Relaxed surfaces of Mg2ZnGa4 (I4/mmm)

Miller indices refer to the conventional cell with roughly a = 8.6 Å, c = 7.0 Å. A slab's termination, or an adsorbate's site, needn't be the most stable one. Unless it was free, the lattice is the bulk crystal's, which may come from another functional.

A (101) slab (16 Ga, 8 Mg and 4 Zn atoms), relaxed in r2SCAN:
28
Lattice="6.9784 0 0 -1.7792 6.7478 0 0 0 23.9616" pbc="T T F"
Ga 0.972 1.691 7.405
Ga 3.812 5.376 7.405
Ga -0.693 5.911 7.528
Mg 3.561 0.432 8.066
Mg 5.69 3.195 8.066
Zn 2.859 3.174 8.162
Ga 0.915 4.672 9.129
Ga 6.29 0.531 9.227
Zn 4.342 2.031 10.249
Mg 1.478 2.065 10.339
Mg 3.579 4.792 10.339
Ga -0.755 3.775 10.994
Ga 1.357 6.516 10.994
Ga -1.31 6.386 11.432
Ga 3.228 2.89 12.529
Ga 0.561 2.76 12.967
Ga 2.673 5.501 12.967
Mg 2.219 0.463 13.622
Mg 5.317 4.484 13.622
Zn 6.334 0.497 13.712
Ga 4.385 1.998 14.735
Ga 1.002 4.605 14.833
Zn -0.941 6.102 15.799
Mg 0.136 2.097 15.896
Mg 3.206 6.081 15.896
Ga 2.611 3.365 16.434
Ga 2.725 0.838 16.557
Ga 5.084 3.9 16.557

A (301) slab (32 Ga, 16 Mg and 8 Zn atoms), relaxed in r2SCAN with the first 28 atoms held:
56
Lattice="8.5184 0 0 -4.2592 11.3968 0 0 0 23.7879" pbc="T T F"
Ga 4.259 0.459 9.794
Zn 0 5.11 9.801
Ga 2.515 4.38 10.095
Ga 6.004 4.38 10.095
Mg -2.562 10.678 10.32
Mg 2.562 10.678 10.32
Ga 4.259 8.3 10.396
Mg -1.697 7.086 10.835
Mg 1.697 7.086 10.835
Ga 0 9.464 10.758
Ga 2.515 1.987 11.059
Ga 6.004 1.987 11.059
Zn 0 1.257 11.353
Ga 4.259 5.908 11.36
Ga 0 5.32 12.427
Zn 4.259 9.97 12.434
Ga -1.745 9.24 12.729
Ga 1.745 9.24 12.729
Ga 4.259 1.763 13.03
Mg 2.562 4.141 12.953
Mg 5.957 4.141 12.953
Ga 0 2.927 13.391
Mg 1.697 0.55 13.468
Mg 6.821 0.55 13.468
Ga -1.745 6.847 13.693
Ga 1.745 6.847 13.693
Zn 4.259 6.117 13.987
Ga 0 10.768 13.994
Zn 4.27 0.098 7.117
Ga -2.375 10.917 7.429
Ga 2.399 10.918 7.412
Ga 4.26 7.006 7.567
Mg -1.706 5.716 7.679
Mg 1.708 5.717 7.679
Ga 0.002 3.472 7.795
Mg 2.584 2.246 8.111
Mg 5.943 2.245 8.111
Ga 4.261 4.473 8.07
Ga -2.385 8.539 8.287
Ga 2.387 8.54 8.286
Ga 0.005 0.989 8.503
Zn 0 7.728 8.722
Zn 4.259 3.499 15.066
Ga 4.254 10.238 15.285
Ga 1.872 2.687 15.502
Ga 6.645 2.688 15.501
Ga -0.002 6.754 15.718
Mg -1.684 8.982 15.677
Mg 1.675 8.981 15.677
Ga 4.258 7.755 15.993
Mg 2.551 5.51 16.109
Mg 5.965 5.511 16.109
Ga 0 4.221 16.221
Ga 1.86 0.31 16.376
Ga 6.634 0.31 16.359
Zn -0.011 11.129 16.671

A (110) slab (32 Ga, 16 Mg and 8 Zn atoms), relaxed in r2SCAN with the first 20 atoms held:
56
Lattice="6.9784 0 0 -0.1385 12.1659 0 0 0 26.3669" pbc="T T F"
Ga 4.792 0.215 12.561
Ga 0.884 2.011 12.561
Ga 2.536 4.072 12.561
Ga 5.606 5.868 12.561
Ga 1.234 6.298 12.561
Ga 4.303 8.094 12.561
Ga 5.956 10.155 12.561
Ga 2.047 11.95 12.561
Mg 5.199 3.041 13.183
Mg 1.641 9.124 13.183
Mg 0 0 14.406
Mg 3.42 6.083 14.406
Ga 4.316 1.03 15.028
Ga 0.407 2.826 15.028
Ga 3.013 3.257 15.028
Ga 6.083 5.052 15.028
Ga 0.757 7.113 15.028
Ga 3.827 8.909 15.028
Ga 6.433 9.34 15.028
Ga 2.524 11.135 15.028
Mg 0 0 7.623
Mg 5.308 2.969 8.42
Mg 1.532 9.197 8.42
Ga 5.563 5.807 8.877
Ga 1.277 6.359 8.877
Ga 1.036 2.157 8.973
Ga 2.697 4.249 9.003
Ga 4.142 7.917 9.003
Ga 5.804 10.009 8.973
Ga 4.746 0.185 9.108
Ga 2.093 11.981 9.108
Mg 0.31 4.298 10.732
Mg 6.53 7.868 10.732
Zn 5.988 1.757 10.811
Mg 3.161 1.887 10.812
Zn 4.506 4.307 10.839
Zn 2.334 7.858 10.839
Mg 3.679 10.279 10.812
Zn 0.852 10.408 10.811
Mg 2.084 1.132 16.753
Zn 6.315 1.225 16.788
Zn 4.033 5.011 16.754
Zn 2.806 7.154 16.754
Zn 0.525 10.94 16.788
Mg 4.755 11.033 16.753
Mg 1.299 4.832 16.924
Mg 5.541 7.334 16.924
Ga 5.798 3.64 17.768
Ga 1.042 8.526 17.768
Ga 3.228 3.187 18.279
Ga 3.612 8.979 18.279
Ga 4.416 1.006 18.646
Ga 2.424 11.16 18.646
Ga 0.775 2.653 18.979
Ga 6.065 9.513 18.979
Mg 0 0 19.296

A (100) slab (24 Ga, 12 Mg and 6 Zn atoms), relaxed in r2SCAN:
42
Lattice="7.0473 0 0 0 8.5184 0 0 0 26.3278" pbc="T T F"
Mg 0 2.48 7.382
Mg 0 6.038 7.382
Ga 1.297 0 7.55
Ga 5.751 0 7.55
Ga 2.305 1.957 8.79
Ga 4.742 1.957 8.79
Ga 2.305 6.561 8.79
Ga 4.742 6.561 8.79
Zn 1.352 4.259 8.967
Zn 5.695 4.259 8.967
Ga 1.323 0 10.413
Ga 5.724 0 10.413
Mg 0 2.525 10.67
Mg 0 5.993 10.67
Mg 3.524 1.669 11.422
Mg 3.524 6.849 11.422
Ga 2.232 4.259 11.495
Ga 4.815 4.259 11.495
Zn 2.051 0 13.164
Zn 4.996 0 13.164
Ga 1.292 2.467 13.164
Ga 5.755 2.467 13.164
Ga 1.292 6.052 13.164
Ga 5.755 6.052 13.164
Ga 2.232 4.259 14.833
Ga 4.815 4.259 14.833
Mg 3.524 1.669 14.906
Mg 3.524 6.849 14.906
Mg 0 2.525 15.658
Mg 0 5.993 15.658
Ga 1.323 0 15.915
Ga 5.724 0 15.915
Zn 1.352 4.259 17.361
Zn 5.695 4.259 17.361
Ga 2.305 1.957 17.538
Ga 4.742 1.957 17.538
Ga 2.305 6.561 17.538
Ga 4.742 6.561 17.538
Ga 1.297 0 18.778
Ga 5.751 0 18.778
Mg 0 2.48 18.946
Mg 0 6.038 18.946
